Relaxed structures from a DFT study of one triplet O2 molecule in amorphous Al2SiO5

They can include metastable forms, forms that only their symmetry keeps from distorting, and reference structures, such as a clean host or a free molecule. Many lattices were held, and may come from another functional. Learned potentials proposed many of the starting structures, and made any amorphous part.

A cell of the film with one added O2 (28 Al, 72 O and 14 Si atoms, net moment 2 μB), relaxed in r2SCAN+rVV10:
114
Lattice="10.8917 -0.079 0.1171 -0.082 11.3773 -0.0126 0.1169 -0.006 10.499" pbc="T T T"
Si 7.982 9.802 0.113
Al 9.326 3.261 0.246
O 6.223 6.249 0.446
O 1.773 6.291 0.445
O 0.626 11.359 0.388
Al 0.277 7.679 0.604
O 8.254 8.234 0.643
O 1.701 8.882 0.605
O 5.358 0.796 0.842
O 10.799 2.575 0.843
Al 3.83 2.044 1.017
O 3.988 7.344 1.282
Si 0.82 10.124 1.336
O 7.345 10.673 1.363
O 2.121 2.149 1.49
O 10.36 9.092 1.494
O 8.683 4.18 1.571
Si 6.643 0.65 1.848
Al 2.833 6.013 1.833
O 7.469 2.023 1.903
Si 0.834 2.939 2.047
O 10.318 6.698 2.047
O 4.287 5.063 2.083
Al 5.479 6.531 2.058
O 5.14 9.477 2.09
O 4.034 10.001 2.161
O 1.224 4.508 2.322
Al 8.985 7.941 2.261
O 4.361 2.331 2.739
Si 7.75 3.496 2.699
O 7.031 7.376 2.743
O 1.523 10.353 2.744
O 6.41 4.358 2.992
Al 0.471 5.912 3.086
O 0.099 2.268 3.275
O 2.106 6.706 3.297
O 6.158 0.364 3.4
Al 4.732 3.951 3.498
O 9.057 8.651 3.826
O 4.975 6.909 3.946
O 8.462 3.146 4.096
Al 4.659 1.263 4.151
Si 6.386 7.691 4.218
Al 9.614 1.899 4.338
Al 2.191 10.104 4.291
O 6.028 9.29 4.491
O 8.693 0.39 4.564
O 3.654 11.174 4.598
O 3.497 4.826 4.717
Al 7.113 10.81 4.655
O 10.683 5.745 4.751
Al 3.243 6.744 4.808
O 2.388 2.195 4.99
O 5.202 2.761 5.009
O 3.21 8.743 5.034
O 0.809 10.31 5.339
O 7.444 7.342 5.405
Si 8.756 8.356 5.372
Al 4.63 9.95 5.513
O 10.551 1.394 5.819
O 6.006 -0.007 5.91
Al 2.792 3.689 5.856
O 8.248 9.808 5.933
Si 0.109 6.622 5.984
Si 1.229 1.789 6.064
O 1.703 6.978 6.104
O 10.024 7.851 6.207
Al 9.372 11.249 6.165
Al 5.512 3.478 6.572
O 4.07 6.779 6.597
O 1.201 3.313 6.765
O 6.056 5.097 6.801
Si 1.011 10.544 6.942
O 1.845 0.634 7.02
Al 2.948 8.192 7.081
O 4.508 9.292 7.135
O 3.868 3.456 7.255
O 10.524 5.6 7.317
Al 6.662 0.616 7.403
O 8.4 0.654 7.425
O 8.52 3.99 7.636
Si 5.189 6.174 7.62
O 1.838 9.415 7.644
O 10.379 10.731 7.568
O 6.458 2.385 7.66
Si 9.358 5.229 8.344
O 5.942 7.407 8.4
Al 0.727 3.464 8.524
O 1.923 5.073 8.522
Al 5.556 9.254 8.549
Si 7.631 3.078 8.634
O 5.73 11.169 8.635
Al 9.633 0.599 8.809
O 0.134 1.741 8.821
O 4.598 5.338 8.949
O 8.456 6.374 8.935
O 2.911 7.494 8.916
Al 3.415 3.924 8.955
Si 1.681 6.449 9.295
O 0.263 7.203 9.407
O 2.099 2.927 9.457
O 10.217 4.309 9.457
O 7.065 9.136 9.504
O 8.562 2.092 9.574
O 6.988 3.98 9.757
Al 7.291 7.291 9.812
O 4.424 9.527 9.941
O 9.126 10.735 9.914
Al 4.593 11.285 9.97
O 3.286 0.849 10.217
Al 1.473 1.47 10.277
O 4.417 3.412 10.447
Al 5.586 4.74 10.365
Al 3.358 8.285 10.505

A cell of the film with one added O2 (28 Al, 72 O and 14 Si atoms, net moment 2 μB), relaxed in r2SCAN+rVV10:
114
Lattice="10.8917 -0.079 0.1171 -0.082 11.3773 -0.0126 0.1169 -0.006 10.499" pbc="T T T"
Si 7.919 9.819 0.126
Al 9.353 3.264 0.237
O 1.866 6.298 0.39
O 6.223 6.274 0.441
O 0.681 11.311 0.354
Al 0.31 7.637 0.544
O 1.722 8.838 0.476
O 8.256 8.265 0.646
O 5.207 0.758 0.925
O 10.788 2.557 0.897
Al 3.788 2.041 1.027
Si 0.921 10.061 1.275
O 7.148 10.632 1.343
O 4.02 7.43 1.365
O 2.085 2.096 1.533
O 8.643 4.146 1.539
O 10.448 9.035 1.477
Al 2.854 6.038 1.831
Si 6.513 0.633 1.898
O 7.32 2.025 1.911
O 4.315 5.088 2.02
O 10.339 6.647 1.98
O 9.518 0.398 2.142
Si 0.85 2.987 2.068
Al 5.504 6.572 2.061
Al 9.037 7.924 2.228
O 1.302 4.556 2.251
O 1.779 10.224 2.621
Si 7.699 3.49 2.671
O 7.037 7.415 2.735
O 4.3 2.386 2.751
O 10.219 11.224 2.897
O 6.396 4.4 2.977
Al 0.493 5.917 3.062
O 2.116 6.724 3.291
O 0.118 2.518 3.396
O 6.064 0.38 3.454
Al 4.732 3.986 3.481
O 9.153 8.597 3.801
O 4.997 6.895 3.955
O 8.423 3.199 4.072
Al 4.474 1.324 4.185
Si 6.387 7.723 4.207
Al 2.237 10.029 4.252
Al 9.602 2.008 4.405
O 6.009 9.318 4.454
O 3.64 11.135 4.598
O 8.566 0.564 4.708
O 3.485 4.824 4.691
O 10.684 5.751 4.717
Al 7.055 10.877 4.688
Al 3.256 6.738 4.807
O 2.502 2.13 4.999
O 5.178 2.783 5.019
O 3.234 8.703 5.054
Si 8.789 8.361 5.339
O 0.839 10.287 5.272
O 7.454 7.38 5.386
Al 4.635 9.946 5.527
O 10.591 1.371 5.803
Al 2.846 3.671 5.855
O 8.281 9.831 5.852
O 5.984 -0.047 5.993
Si 1.281 1.741 6.038
Si 0.112 6.607 5.964
O 1.708 6.947 6.09
O 10.029 7.838 6.213
Al 9.327 11.291 6.193
Al 5.534 3.469 6.586
O 4.081 6.753 6.596
O 1.249 3.265 6.731
O 6.064 5.087 6.833
Si 0.997 10.5 6.889
O 1.856 0.58 7.001
Al 2.962 8.176 7.064
O 4.501 9.287 7.155
O 3.888 3.435 7.274
O 10.519 5.555 7.275
Al 6.647 0.608 7.462
O 8.387 0.622 7.503
O 10.376 10.717 7.546
Si 5.184 6.16 7.643
O 1.803 9.363 7.6
O 6.469 2.379 7.679
O 8.515 3.986 7.662
Si 9.375 5.224 8.342
O 5.938 7.4 8.412
Al 0.742 3.462 8.492
O 1.95 5.06 8.456
Al 5.549 9.256 8.567
Si 7.618 3.089 8.669
O 5.713 11.176 8.698
Al 9.639 0.582 8.847
O 0.142 1.732 8.83
O 8.486 6.374 8.946
O 2.96 7.487 8.881
Al 3.421 3.905 8.97
O 4.587 5.332 8.979
Si 1.736 6.433 9.242
O 10.247 4.302 9.449
O 0.297 7.141 9.357
O 2.064 2.972 9.512
O 7.096 9.133 9.453
O 8.567 2.11 9.598
O 6.949 3.99 9.771
Al 7.301 7.29 9.797
O 4.449 9.514 9.989
O 9.1 10.773 10.003
Al 4.539 11.271 9.999
O 3.252 0.88 10.162
Al 1.463 1.464 10.278
Al 5.557 4.745 10.426
O 4.407 3.391 10.459
Al 3.406 8.241 10.503

A cell of the film with one added O2 (28 Al, 72 O and 14 Si atoms, net moment 2 μB), relaxed in r2SCAN+rVV10:
114
Lattice="10.8917 -0.079 0.1171 -0.082 11.3773 -0.0126 0.1169 -0.006 10.499" pbc="T T T"
Si 7.969 9.802 0.129
Al 9.348 3.217 0.212
O 0.65 11.328 0.342
O 6.239 6.29 0.44
O 1.861 6.291 0.483
Al 0.297 7.687 0.649
O 1.716 8.877 0.597
O 8.31 8.247 0.653
O 10.778 2.482 0.825
O 5.224 0.714 0.896
Al 3.797 2.023 0.994
Si 0.874 10.138 1.334
O 4.067 7.551 1.353
O 7.203 10.568 1.374
O 2.103 2.086 1.451
O 8.665 4.1 1.528
O 10.412 9.109 1.57
O 7.397 1.935 1.742
Si 6.553 0.579 1.836
Al 2.958 6.206 1.838
Si 0.803 2.831 2.04
O 4.355 5.159 2.005
Al 5.532 6.65 2.033
O 10.352 6.707 2.096
Al 9.025 7.977 2.292
O 1.095 4.385 2.37
Si 7.713 3.354 2.593
O 4.301 2.37 2.722
O 7.022 7.458 2.747
O 1.682 10.364 2.69
O 6.399 4.231 2.923
Al 0.519 5.853 3.086
O 0.133 2.013 3.218
O 2.139 6.699 3.295
O 6.126 0.405 3.413
Al 4.721 3.975 3.457
O 4.976 6.925 3.943
O 9.028 8.651 3.874
O 8.422 2.886 3.953
Al 4.598 1.304 4.132
O 8.444 5.514 4.123
Si 6.348 7.766 4.214
Al 9.636 1.741 4.268
Al 2.213 10.106 4.287
O 5.976 9.36 4.409
O 8.724 0.258 4.545
Al 7.081 10.824 4.649
O 3.648 11.193 4.596
O 3.506 4.845 4.695
O 0.018 5.742 4.698
Al 3.264 6.762 4.833
O 2.377 2.209 4.967
O 5.167 2.779 5.006
O 3.231 8.754 5.037
O 8.312 5.076 5.256
O 0.82 10.282 5.333
Si 8.713 8.362 5.418
O 7.326 7.455 5.466
Al 4.626 9.983 5.514
O 10.538 1.372 5.806
Al 2.79 3.701 5.834
O 6.009 0 5.925
Si 1.213 1.799 6.041
Si 0.159 6.612 6.019
O 8.221 9.793 6.015
O 1.729 7.041 6.162
O 9.984 7.773 6.191
Al 9.364 11.213 6.186
Al 5.487 3.479 6.574
O 4.083 6.786 6.617
O 1.194 3.322 6.743
O 6.043 5.088 6.839
Si 1.02 10.55 6.937
O 1.839 0.645 6.99
Al 2.967 8.211 7.104
O 4.533 9.306 7.136
O 3.847 3.476 7.255
Al 6.675 0.634 7.405
O 8.409 0.658 7.42
O 10.561 5.592 7.351
O 10.387 10.713 7.583
O 6.456 2.4 7.652
O 8.516 4.018 7.671
Si 5.185 6.173 7.655
O 1.872 9.453 7.662
Si 9.383 5.235 8.37
O 5.952 7.409 8.413
Al 0.728 3.481 8.499
O 1.942 5.097 8.527
Al 5.597 9.264 8.541
Si 7.599 3.114 8.649
O 5.768 11.183 8.648
Al 9.619 0.61 8.813
O 0.126 1.749 8.787
O 8.497 6.396 8.944
O 2.937 7.52 8.944
Al 3.412 3.929 8.969
O 4.586 5.354 8.994
Si 1.725 6.455 9.333
O 8.544 2.109 9.546
O 2.074 2.954 9.46
O 10.239 4.306 9.473
O 0.295 7.18 9.468
O 7.113 9.124 9.479
O 6.937 4.002 9.766
Al 7.318 7.297 9.802
O 4.467 9.552 9.938
Al 4.57 11.299 9.926
O 9.087 10.804 9.983
O 3.266 0.87 10.108
Al 1.461 1.462 10.231
Al 5.554 4.754 10.448
O 4.405 3.398 10.456
Al 3.391 8.35 10.503

A cell of the film with one added O2 (28 Al, 72 O and 14 Si atoms, net moment 2 μB), relaxed in r2SCAN+rVV10:
114
Lattice="10.8917 -0.079 0.1171 -0.082 11.3773 -0.0126 0.1169 -0.006 10.499" pbc="T T T"
Al 3.365 8.337 0.066
Al 9.297 3.262 0.231
O 0.662 11.332 0.38
O 6.267 6.217 0.478
O 1.903 6.277 0.498
Al 0.367 7.654 0.632
O 1.774 8.862 0.586
O 8.202 8.356 0.717
O 10.713 2.493 0.834
O 5.184 0.867 0.853
O 7.281 11.049 0.871
Al 3.743 2.079 1.006
Si 0.911 10.11 1.32
O 4.159 7.501 1.401
O 2.054 2.105 1.488
O 8.63 4.244 1.504
O 10.456 9.06 1.544
Si 6.54 0.778 1.746
O 7.301 2.174 1.889
Al 2.989 6.25 1.877
O 10.368 6.643 1.997
Si 0.72 2.803 2.075
O 4.258 5.09 2.093
Al 5.667 6.331 2.182
Al 9.094 7.925 2.277
O 6.56 9.435 2.337
O 0.973 4.337 2.478
O 4.306 2.381 2.738
Si 7.714 3.606 2.66
O 1.742 10.331 2.661
O 7.131 7.217 2.904
O 7.628 9.789 2.901
O 6.374 4.506 2.972
Al 0.464 5.858 3.107
O 6.112 0.357 3.3
O 10.89 1.862 3.312
O 2.11 6.67 3.326
Al 4.668 3.975 3.514
O 9.365 8.331 3.924
O 8.475 3.25 4.028
O 5.013 6.797 4.037
Al 4.649 1.267 4.105
Al 9.544 1.934 4.332
Al 2.245 10.083 4.261
Si 6.402 7.591 4.35
O 8.573 0.496 4.608
O 5.969 9.181 4.605
Al 7.091 10.771 4.588
O 3.68 11.165 4.583
O 3.481 4.822 4.76
O 10.695 5.81 4.793
Al 3.247 6.732 4.865
O 2.331 2.225 4.963
O 5.21 2.769 4.982
O 3.223 8.726 5.05
O 0.839 10.285 5.264
Si 8.848 8.285 5.43
O 7.496 7.326 5.522
Al 4.618 9.937 5.542
O 10.497 1.45 5.824
O 8.313 9.793 5.778
O 6.014 -0.035 5.874
Al 2.767 3.68 5.879
Si 1.188 1.799 6.047
Si 0.138 6.631 6.048
Al 9.328 11.279 6.125
O 1.735 6.972 6.154
O 10.051 7.847 6.395
Al 5.497 3.487 6.557
O 4.09 6.8 6.63
O 1.195 3.314 6.782
O 6.049 5.103 6.807
Si 1.006 10.528 6.869
O 1.83 0.624 6.956
Al 2.959 8.202 7.124
O 4.492 9.316 7.185
O 3.864 3.434 7.266
Al 6.649 0.618 7.362
O 8.379 0.6 7.44
O 10.563 5.562 7.352
O 10.376 10.738 7.471
O 6.481 2.389 7.602
O 8.526 4.015 7.636
Si 5.198 6.18 7.646
O 1.815 9.416 7.623
Si 9.374 5.237 8.368
Al 0.715 3.483 8.525
O 1.979 5.106 8.516
O 5.938 7.408 8.452
Si 7.639 3.069 8.603
Al 5.585 9.286 8.562
O 5.719 11.208 8.618
Al 9.668 0.577 8.767
O 0.156 1.731 8.783
Al 3.403 3.923 8.97
O 4.606 5.334 8.957
O 8.492 6.386 8.984
O 2.994 7.532 8.971
Si 1.785 6.455 9.341
O 0.35 7.168 9.448
O 7.174 9.145 9.371
O 8.569 2.079 9.54
O 2.049 2.993 9.519
O 10.218 4.301 9.473
O 6.972 3.949 9.728
Al 7.305 7.306 9.832
O 9.341 10.63 9.837
Al 4.635 -0.031 9.94
O 4.524 9.583 10.011
O 3.229 0.896 10.108
Al 1.437 1.465 10.245
Al 5.593 4.735 10.35
O 4.401 3.431 10.458
Si 8.146 9.873 10.482

A cell of the film with one added O2 (28 Al, 72 O and 14 Si atoms, net moment 2 μB), relaxed in r2SCAN+rVV10:
114
Lattice="11.0831 -0.0884 0.2983 -0.0924 10.9986 0.2826 0.3009 0.2823 11.0026" pbc="T T T"
O 2.735 7.195 0.79
Si 1.604 8.35 0.799
O 4.747 0.038 0.984
O 0.135 1.487 0.958
Si 4.103 6.335 0.954
O 0.191 7.764 1.24
Al 6.714 7.768 1.255
Al 9.551 1.317 1.429
Al 1.676 1.968 1.4
O 8.916 10.665 1.367
O 5.225 7.171 1.729
O 9.473 4.868 1.751
O 2.043 9.539 1.785
O 7.103 3.27 1.892
O 3.883 5.078 1.92
Al 9.824 6.766 1.889
O 8.371 7.803 1.854
O 6.574 9.385 2.084
O 1.824 3.542 2.283
Al 8.323 9.47 2.447
O 4.417 2.601 2.591
Si 5.467 10.494 2.573
Si 3.408 3.821 2.727
O 6.483 0.663 2.873
O 2.09 0.919 2.941
Al 8.53 3.865 2.872
O 9.196 2.142 2.996
Al 6.074 2.325 2.966
Al 2.682 10.227 3.213
O 4.343 9.916 3.521
O 9.788 6.636 3.65
Al 0.983 4.218 3.832
O 7.683 5.045 3.876
O 1.272 5.905 3.998
O 8.795 9.794 4.048
O 3.129 4.085 4.309
Al 0.102 7.1 4.333
O 0.749 2.505 4.386
O 10.079 4.068 4.383
O 0.086 8.83 4.435
Si 1.41 0.891 4.527
Al 10.059 2.215 4.568
O 6.63 2.814 4.599
O 10.837 0.307 4.746
O 2.104 10.288 4.944
Al 9.088 5.553 4.957
Si 10.042 9.805 5.026
O 5.28 6.043 5.12
O 4.362 1.163 5.223
Al 6.577 4.626 5.214
Al 3.908 4.92 5.604
Al 7.189 1.641 5.809
O 3.981 8.237 5.799
O 6.729 8.286 5.758
O 8.966 1.951 5.952
O 10.209 6.478 6.042
O 6.9 10.941 5.973
O 1.794 1.208 6.111
Si 5.336 7.434 6.077
Al 2.541 9.074 6.228
O 7.876 5.145 6.304
O 4.457 0.844 6.403
O 5.209 3.96 6.359
Si 7.455 9.55 6.478
O 9.212 9.652 6.519
O 2.703 5.291 6.7
O 1.167 8.124 6.904
O 6.795 2.243 7.427
Si 1.092 1.209 7.543
O 5.421 6.934 7.606
Al 10.624 6.994 7.641
Al 9.173 2.229 7.7
O 2.718 9.834 7.847
O 11.065 2.333 7.938
Si 5.694 3.404 7.853
O 0.459 5.67 8.008
Al 8.039 5.175 8.103
Si 2.106 5.53 8.136
O 7.429 9.397 8.094
O 0.23 10.766 8.055
O 9.276 3.884 8.246
Al 9.56 10.089 8.439
O 8.91 6.658 8.476
Al 1.12 9.147 8.455
O 8.988 0.736 8.576
O 4.306 3.019 8.591
O 6.503 4.535 8.617
O 2.127 1.465 8.737
O 10.51 8.39 8.8
Al 11.007 3.923 8.864
O 1.957 4.026 8.899
O 2.812 6.727 8.896
Al 4.539 7.035 9.099
Si 2.934 2.73 9.396
Al 3.489 9.981 9.407
O 4.408 0.443 9.501
O 4.824 8.809 9.49
Al 6.538 9.278 9.587
Al 9.038 7.835 9.885
O 9.077 9.661 10.119
O 1.946 9.271 10.183
Al 8.638 0.301 10.372
O 6.758 10.853 10.446
Si 5.548 0.851 10.546
O 10.772 4.17 10.547
O 4.91 6.138 10.513
O 7.279 7.968 10.506
O 6.099 2.346 10.567
O 8.161 4.764 10.616
O 8.773 2.031 11.024
O 2.984 2.552 10.981
O 9.883 6.744 10.991
Al 7.461 3.249 11.137
Si 9.644 5.127 11.109

A cell of the film with one added O2 (28 Al, 72 O and 14 Si atoms, net moment 2 μB), relaxed in r2SCAN+rVV10:
114
Lattice="11.0831 -0.0884 0.2983 -0.0924 10.9986 0.2826 0.3009 0.2823 11.0026" pbc="T T T"
O 2.695 7.154 0.809
Si 1.595 8.34 0.806
Si 4.085 6.321 0.938
O 4.736 0.036 0.98
O 0.144 1.532 0.974
O 0.16 7.785 1.236
Al 6.692 7.78 1.216
O 8.937 10.666 1.336
Al 9.559 1.322 1.406
Al 1.697 1.975 1.427
O 9.448 4.874 1.721
O 5.202 7.186 1.692
Al 9.786 6.772 1.831
O 8.356 7.827 1.785
O 2.057 9.5 1.812
O 7.089 3.285 1.886
O 3.931 5.035 1.879
O 6.567 9.39 2.059
O 1.861 3.541 2.327
Al 8.317 9.48 2.414
Si 5.471 10.502 2.564
O 6.501 0.671 2.83
O 4.411 2.623 2.764
Si 3.423 3.871 2.798
O 2.107 0.897 2.927
Al 8.525 3.869 2.867
O 9.159 2.119 2.969
Al 6.091 2.326 2.982
Al 2.701 10.215 3.221
O 4.364 9.933 3.538
O 1.121 5.96 3.556
O 9.666 6.67 3.601
Al 0.879 4.194 3.794
O 7.64 5.045 3.858
O 8.784 9.797 4.022
O 0.691 2.448 4.274
O 10.007 4.062 4.312
O 3.138 4.284 4.348
O 0.082 8.855 4.375
Si 1.404 0.884 4.499
Al 10.013 2.173 4.534
Al 11.1 7.066 4.481
O 6.684 2.78 4.605
O 10.829 0.284 4.771
Al 9.041 5.577 4.926
O 2.11 10.289 4.947
Si 10.021 9.802 5.011
Al 6.596 4.588 5.219
O 5.327 6.03 5.206
O 0.959 4.49 5.728
Al 3.985 4.909 5.711
O 1.341 5.715 5.69
O 6.743 8.285 5.743
Al 7.183 1.621 5.847
O 3.983 8.213 5.794
O 6.858 10.934 5.95
O 8.969 1.936 5.959
O 10.195 6.548 5.973
O 1.859 1.268 6.061
Si 5.357 7.447 6.11
Al 2.575 9.102 6.232
O 5.261 3.863 6.334
O 7.901 5.131 6.292
Si 7.44 9.558 6.471
O 9.199 9.651 6.506
O 1.191 8.155 6.885
O 3.138 5.312 7.099
Si 1.154 1.225 7.503
O 6.766 2.169 7.468
Al 10.663 7.016 7.603
Al 9.259 2.232 7.688
O 5.452 7.045 7.665
O 11.121 2.343 7.923
Si 5.707 3.368 7.862
O 2.755 9.851 7.857
O 0.535 5.719 8.048
O 0.282 10.78 8.006
Al 8.068 5.168 8.091
O 7.399 9.421 8.08
O 9.332 3.897 8.21
Si 2.175 5.586 8.322
O 8.946 6.66 8.436
Al 9.612 10.105 8.421
Al 1.158 9.141 8.457
O 9.039 0.748 8.565
O 4.318 3.03 8.611
O 6.527 4.524 8.575
O 2.155 1.49 8.722
Al 11.06 3.945 8.846
O 10.534 8.406 8.778
O 1.973 4.057 9.013
O 2.741 6.892 9.031
Al 4.514 7.108 9.122
Si 2.961 2.73 9.43
Al 3.485 10.024 9.437
O 4.412 0.485 9.5
O 4.815 8.858 9.559
Al 6.535 9.302 9.577
Al 9.038 7.843 9.846
O 9.079 9.665 10.082
O 1.942 9.312 10.207
Al 8.649 0.309 10.348
O 6.766 10.876 10.441
O 10.764 4.17 10.525
O 4.879 6.136 10.486
O 7.275 7.971 10.468
Si 5.553 0.866 10.552
O 6.09 2.364 10.589
O 8.155 4.762 10.575
O 8.773 2.038 11.011
O 3.013 2.525 11.011
O 9.878 6.742 10.953
Al 7.461 3.256 11.137
Si 9.635 5.125 11.078

A cell of the film with one added O2 (28 Al, 72 O and 14 Si atoms, net moment 2 μB), relaxed in r2SCAN+rVV10:
114
Lattice="11.0831 -0.0884 0.2983 -0.0924 10.9986 0.2826 0.3009 0.2823 11.0026" pbc="T T T"
O 2.952 7.41 0.811
Si 1.639 8.37 0.796
Si 4.143 6.293 0.946
O 0.079 1.451 1.02
O 0.312 7.609 1.265
Al 6.746 7.679 1.309
O 4.618 10.951 1.252
O 8.837 10.642 1.404
Al 9.494 1.284 1.462
Al 1.627 1.917 1.457
O 1.924 9.639 1.748
O 9.458 4.823 1.787
O 3.583 5.049 1.767
O 5.381 6.843 1.811
O 7.074 3.238 1.919
Al 9.857 6.738 1.914
O 8.408 7.8 1.893
O 6.506 9.29 2.143
O 1.742 3.468 2.391
O 4.369 2.605 2.493
Al 8.262 9.455 2.497
Si 5.408 10.446 2.581
Si 3.353 3.816 2.72
O 6.417 0.628 2.863
Al 8.494 3.826 2.913
O 2.047 0.899 3.003
O 9.123 2.071 3.034
Al 6.003 2.298 2.967
Al 2.595 10.184 3.24
O 4.269 9.9 3.527
O 3.415 7.113 3.586
O 9.789 6.571 3.673
Al 0.758 4.119 3.811
O 2.479 7.881 3.756
O 7.625 5.007 3.911
O 8.757 9.794 4.088
O 1.154 5.727 4.157
O 3.325 4.112 4.292
O 9.954 3.984 4.384
Al 0.077 7.038 4.399
O 0.653 2.458 4.471
Si 1.388 0.867 4.586
Al 9.967 2.105 4.61
O 6.525 2.752 4.631
O 10.807 0.263 4.817
O 11.112 8.689 4.756
Al 9.026 5.525 4.986
O 2.061 10.267 4.991
Si 10.005 9.765 5.064
O 5.293 6.04 5.201
Al 6.536 4.571 5.258
Al 3.919 4.912 5.66
O 6.782 8.223 5.816
Al 7.076 1.583 5.862
O 8.87 1.895 5.995
O 4.064 8.278 5.966
O 6.805 10.88 6.009
O 1.869 1.218 6.14
O 10.13 6.465 6.082
Si 5.385 7.403 6.171
O 7.847 5.082 6.345
Al 2.561 9.069 6.261
O 5.191 3.953 6.436
Si 7.436 9.525 6.527
O 9.182 9.64 6.555
O 2.701 5.299 6.734
O 1.176 8.098 6.915
O 6.628 2.114 7.471
Si 1.112 1.186 7.552
Al 9.214 2.186 7.715
O 5.483 6.872 7.687
Al 10.586 6.96 7.674
O 11.074 2.308 7.926
Si 5.645 3.346 7.913
O 2.693 9.856 7.862
O 0.44 5.652 8.023
O 0.219 10.751 8.033
Al 8.02 5.125 8.146
O 7.433 9.375 8.144
Si 2.086 5.517 8.164
O 9.272 3.839 8.268
O 8.892 6.614 8.528
Al 1.106 9.132 8.452
Al 9.547 10.068 8.465
O 8.981 0.715 8.604
O 4.251 3.027 8.664
O 6.522 4.424 8.682
O 2.088 1.442 8.792
O 10.494 8.369 8.806
Al 11.003 3.898 8.886
O 1.914 4.008 8.921
O 2.792 6.707 8.942
Al 4.52 7.03 9.116
Al 3.476 9.979 9.412
O 4.395 0.439 9.501
Si 2.883 2.715 9.453
O 4.809 8.803 9.486
Al 6.521 9.252 9.623
Al 9.029 7.815 9.919
O 1.926 9.254 10.177
O 9.093 9.643 10.153
Al 8.617 0.279 10.395
O 4.935 6.123 10.5
O 6.746 10.828 10.467
Si 5.529 0.82 10.56
O 6.069 2.313 10.62
O 10.757 4.152 10.568
O 7.275 7.958 10.555
O 8.148 4.749 10.652
O 8.751 2.012 11.04
O 2.912 2.537 11.035
O 9.875 6.724 11.034
Si 9.631 5.101 11.145
Al 7.434 3.232 11.157

A cell of the film with one added O2 (28 Al, 72 O and 14 Si atoms, net moment 2 μB), relaxed in r2SCAN+rVV10:
114
Lattice="10.8393 -0.0528 -0.0692 -0.0423 11.0346 0.3796 -0.0398 0.3741 11.6081" pbc="T T T"
Al 4.515 9.595 0.359
O 4.179 0.272 0.521
O 2.965 8.867 0.531
Si 4.445 4.249 0.632
O 5.7 5.236 0.704
O 6.985 7.509 0.705
O 7.429 0.579 0.829
O 0.264 8.744 0.82
Al 9.784 9.821 0.844
O 10.222 0.437 0.928
Si 0.456 4.008 1.424
Si 1.701 8.947 1.528
O 0.218 5.53 1.731
O 10.093 2.957 1.789
O 5.44 9.467 1.875
O 6.999 2.929 2.049
O 1.757 3.281 2.003
Al 6.957 8.623 1.982
O 8.62 9.257 2.062
Si 7.236 1.377 2.159
Si 10.147 1.393 2.174
O 4.38 3.872 2.264
O 1.554 10.292 2.4
O 2.017 7.727 2.708
Al 4.487 10.907 2.687
O 6.059 0.628 3.042
O 3.304 1.216 3.025
O 8.682 1.191 3.012
Al 3.079 2.952 3.036
Al 6.019 3.885 3.072
Al 0.62 6.576 3.065
Al 1.875 0.172 3.444
O 0.205 1.033 3.56
O 6.715 5.333 3.574
O 7.244 7.916 3.649
O 10.23 7.452 3.686
Al 8.974 8.557 3.693
O 3.641 9.772 3.814
O 4.777 7.058 3.948
Al 3.338 7.999 3.951
O 1.466 5.524 4.166
Si 6.301 6.688 4.29
O 5.525 2.812 4.398
Al 9.327 0.611 4.638
O 9.62 3.262 4.73
O 3.017 3.528 4.793
O 9.014 9.896 4.806
Al 6.008 0.945 4.851
O 8.994 4.267 5.04
Si 1.921 4.735 5.444
O 7.719 1.146 5.552
O 5.435 10.281 5.571
O 2.078 10.89 5.556
Si 4.467 3.11 5.737
O 2.958 8.249 5.688
Al 3.636 9.95 5.715
O 6.754 6.547 5.879
O 4.689 1.479 6.015
O 5.071 4.546 6.188
O 0.822 4.083 6.418
O 10.265 11.176 6.449
O 2.775 5.707 6.463
Al 9.147 9.684 6.645
O 9.314 7.896 6.754
O 7.455 9.451 6.968
Al 1.069 10.735 7.01
Al 7.522 7.662 7.076
Al 6.523 4.988 7.162
Al 2.182 7.522 7.171
Al 7.592 1.701 7.317
O 3.59 3.022 7.287
Al 5.761 9.862 7.294
O 7.183 3.374 7.355
Al 3.676 1.083 7.482
O 1.078 9.012 7.48
O 3.94 10.32 7.513
O 1.898 0.94 7.681
Al 3.694 4.761 7.697
O 6.318 0.351 7.835
O 0.691 6.588 7.807
O 5.787 8.117 7.894
Al 0.727 4.828 8.008
O 7.703 6.137 8.086
Al 10.5 7.983 8.112
O 8.86 1.134 8.377
O 5.138 5.571 8.385
O 3.312 7.442 8.514
O 9.723 9.718 8.459
Si 4.837 7.164 8.82
O 2.315 4.743 8.919
O 0.28 3.146 8.953
O 4.251 1.153 9.243
Al 1.271 1.667 9.154
O 9.693 4.909 9.245
Si 5.754 0.445 9.368
Si 8.636 6.168 9.437
O 9.561 7.437 9.515
Si 9.621 10.961 9.466
O 0.261 0.422 9.718
O 6.629 1.577 10.028
Si 10.147 3.612 10.104
O 2.306 2.405 10.424
O 5.332 7.269 10.351
O 5.453 10.107 10.524
Al 2.191 4.207 10.57
O 7.665 5.921 10.691
O 9.072 2.727 10.775
Al 8.08 1.322 10.911
Al 3.92 1.856 10.897
O 8.816 10.71 10.922
O 0.465 4.216 11.296
O 4.68 3.31 11.367
Si 6.429 6.704 11.409
O 3.023 5.22 11.687
